Relaxed surfaces of PtPb2O6 (Pnnm)

Miller indices refer to the conventional cell with roughly a = 4.7 Å, b = 5.0 Å, c = 10.0 Å. A slab's termination, or an adsorbate's site, needn't be the most stable one. Unless it was free, the lattice is the bulk crystal's, which may come from another functional.

A (110) slab (36 O, 12 Pb and 6 Pt atoms), relaxed in r2SCAN:
54
Lattice="6.8291 0 0 0 9.953 0 0 0 25.2439" pbc="T T F"
O 3.934 0 7.88
O 4.031 3.481 8.001
O 4.031 6.472 8.001
O 1.372 1.486 8.746
O 1.372 8.467 8.746
O 1.612 4.976 8.821
Pb 3.632 1.656 9.121
Pb 3.632 8.297 9.121
Pb 0.171 3.302 9.227
Pt 3.655 4.976 9.202
Pb 0.171 6.651 9.227
Pt 0.201 0 9.324
O 5.564 4.976 9.607
O 5.822 1.514 9.696
O 5.822 8.439 9.696
O 3.255 3.402 10.442
O 3.255 6.551 10.442
O 3.337 0 10.632
O 0.496 0 11.231
O 0.4 3.45 11.38
O 0.4 6.503 11.38
O 4.775 1.538 12.437
O 4.943 4.976 12.352
O 4.775 8.415 12.437
Pt 3.521 0 12.622
Pb 0.107 1.696 12.622
Pb 3.521 3.328 12.622
Pt 0.107 4.976 12.622
Pb 3.521 6.625 12.622
Pb 0.107 8.257 12.622
O 2.268 1.538 12.807
O 2.268 8.415 12.807
O 2.1 4.976 12.892
O 6.643 3.45 13.864
O 6.643 6.503 13.864
O 6.547 0 14.013
O 3.706 0 14.612
O 3.788 3.402 14.802
O 3.788 6.551 14.802
O 1.221 1.514 15.548
O 1.221 8.439 15.548
O 1.479 4.976 15.637
Pt 0.013 0 15.92
Pb 0.043 3.302 16.017
Pt 3.388 4.976 16.042
Pb 0.043 6.651 16.017
Pb 3.411 1.656 16.122
Pb 3.411 8.297 16.122
O 5.431 4.976 16.423
O 5.671 1.486 16.497
O 5.671 8.467 16.497
O 3.012 3.481 17.242
O 3.012 6.472 17.242
O 3.109 0 17.364

A (101) slab (36 O, 12 Pb and 6 Pt atoms), relaxed in r2SCAN:
54
Lattice="4.8541 0 0 0 11.0515 0 0 0 26.256" pbc="T T F"
O 1.765 2.312 7.265
O 0.662 7.838 7.265
Pb 2.65 0.362 7.605
O 3.996 3.88 7.589
Pb 4.632 5.888 7.605
O 3.285 9.406 7.589
O 1.752 5.255 8.371
O 0.675 10.781 8.371
Pt 2.485 3.417 8.749
Pt 4.796 8.943 8.749
O 3.17 1.635 9.276
O 4.111 7.161 9.276
O 0.89 2.925 9.943
O 1.537 8.451 9.943
Pb 0.141 0.937 10.212
Pb 2.286 6.463 10.212
O 3.256 4.518 10.262
O 4.025 10.044 10.262
O 1.652 0.318 11.601
O 0.775 5.844 11.601
Pb 4.751 3.846 11.715
Pb 2.53 9.372 11.715
O 4.014 1.853 12.002
O 3.267 7.379 12.002
O 1.71 3.195 12.808
O 0.717 8.721 12.808
Pt 2.427 1.35 13.128
Pt 0 6.876 13.128
O 4.137 5.03 13.448
O 3.144 10.556 13.448
O 0.84 0.847 14.254
O 1.587 6.373 14.254
Pb 2.324 4.38 14.541
Pb 0.103 9.905 14.541
O 3.203 2.382 14.655
O 4.079 7.907 14.655
Pb 4.713 1.763 16.044
O 0.829 3.707 15.994
Pb 2.568 7.289 16.044
O 1.598 9.233 15.994
O 3.317 5.301 16.313
O 3.964 10.826 16.313
O 1.684 1.065 16.98
O 0.743 6.591 16.98
Pt 0.058 4.808 17.507
Pt 2.369 10.334 17.507
O 4.179 2.971 17.885
O 3.102 8.496 17.885
Pb 2.205 2.337 18.651
O 1.569 4.345 18.667
Pb 0.223 7.863 18.651
O 0.858 9.871 18.667
O 3.089 0.388 18.991
O 4.192 5.913 18.991

A (010) slab (36 O, 12 Pb and 6 Pt atoms), relaxed in r2SCAN:
54
Lattice="4.8037 0 0 0 9.953 0 0 0 28.2678" pbc="T T F"
O 0.68 4.976 6.908
O 0.983 1.483 7.27
O 0.983 8.47 7.27
Pb 0.071 3.302 8.03
Pb 0.071 6.651 8.03
Pt 0.078 0 8.129
O 3.737 1.543 8.765
O 3.737 8.41 8.765
O 3.602 4.976 8.87
O 1.176 0 9.709
O 1.4 3.433 9.734
O 1.4 6.52 9.734
Pb 2.454 1.676 10.496
Pt 2.426 4.976 10.474
Pb 2.454 8.277 10.496
O 3.459 3.447 11.237
O 3.459 6.506 11.237
O 3.574 0 11.333
O 1.19 4.976 12.088
O 1.041 1.552 12.153
O 1.041 8.401 12.153
Pt 0.028 0 12.907
Pb 0.037 3.336 12.921
Pb 0.037 6.617 12.921
O 3.815 1.555 13.651
O 3.815 8.398 13.651
O 3.699 4.976 13.803
O 1.297 0 14.464
O 1.414 3.422 14.616
O 1.414 6.531 14.616
Pb 2.438 1.641 15.346
Pb 2.438 8.312 15.346
Pt 2.43 4.976 15.36
O 3.443 3.425 16.115
O 3.443 6.528 16.115
O 3.592 0 16.18
O 1.172 4.976 16.935
O 1.057 1.53 17.031
O 1.057 8.423 17.031
Pt 0.024 0 17.794
Pb 0.053 3.3 17.772
Pb 0.053 6.653 17.772
O 3.802 1.543 18.534
O 3.802 8.41 18.534
O 3.578 4.976 18.559
O 1.2 0 19.398
O 1.335 3.434 19.503
O 1.335 6.519 19.503
Pt 2.48 4.976 20.139
Pb 2.473 1.674 20.238
Pb 2.473 8.279 20.238
O 3.385 3.494 20.998
O 3.385 6.459 20.998
O 3.082 0 21.36

A (111) slab (48 O, 16 Pb and 8 Pt atoms), relaxed in r2SCAN with the first 27 atoms held:
72
Lattice="6.8291 0 0 3.3789 10.5223 0 0 0 27.4753" pbc="T T F"
O 3.674 4.363 11.446
Pb 6.9 0.934 11.588
O 6.667 7.847 11.848
O 1.486 2.56 11.922
Pt 3.486 2.491 12.123
O 5.486 2.423 12.323
O 3.683 7.658 12.398
Pb 6.9 4.049 12.657
O 3.298 0.62 12.8
O 8.146 5.797 13.044
Pb 3.486 5.641 13.203
O 5.655 5.666 13.425
O 0.295 0.321 13.669
Pt 6.9 7.199 13.738
O 3.298 3.553 13.806
O 8.146 8.731 14.05
Pb 3.486 8.756 14.272
O 5.655 8.6 14.431
O 7.124 3.255 14.676
Pb 6.9 10.348 14.818
O 3.289 6.739 15.078
O 4.936 1.452 15.152
Pt 6.936 1.383 15.352
O 2.107 1.315 15.553
O 7.133 6.55 15.627
Pb 3.521 2.941 15.887
O 3.298 10.034 16.029
O 5.613 0.466 7.079
O 7.606 2.587 7.254
O 3.096 0.371 7.714
Pb 0.843 0.491 7.944
Pt 8.092 9.686 8.127
O 7.792 5.386 8.32
Pb 4.298 2.017 8.457
O 5.24 3.912 8.464
O 3.001 8.902 8.586
Pt 7.236 3.594 8.859
O 2.334 3.309 9.194
O 6.844 8.653 9.223
Pb 3.264 5.21 9.434
O 6.599 1.773 9.513
O 4.627 6.903 9.681
Pb 6.852 6.649 9.944
O 9.007 6.827 10.397
O 3.694 1.393 10.459
Pt 3.411 8.336 10.479
O 6.758 4.61 10.565
O 4.673 9.922 10.568
Pb 6.839 9.824 11.111
O 9.038 9.703 11.256
O 4.748 4.69 16.224
Pb 6.937 4.576 16.42
O 2.292 4.505 16.726
O 7.084 9.661 16.907
O 6.773 2.468 17.034
Pt 3.532 6.049 16.999
O 4.787 7.561 17.203
O 9.158 7.483 17.699
Pb 6.946 7.559 17.705
O 3.866 2.045 17.813
Pb 3.63 9.217 18.008
O 6.856 5.56 18.252
O 1.558 0.378 18.365
Pt 3.524 0.187 18.592
O 3.789 5.426 18.802
O 5.579 0.087 18.851
Pb 6.755 1.973 19.131
O 6.588 8.932 19.315
Pb 3.43 3.367 19.455
O 1.403 3.215 19.921
O 3.42 1.156 20.192
O 5.389 3.137 20.195
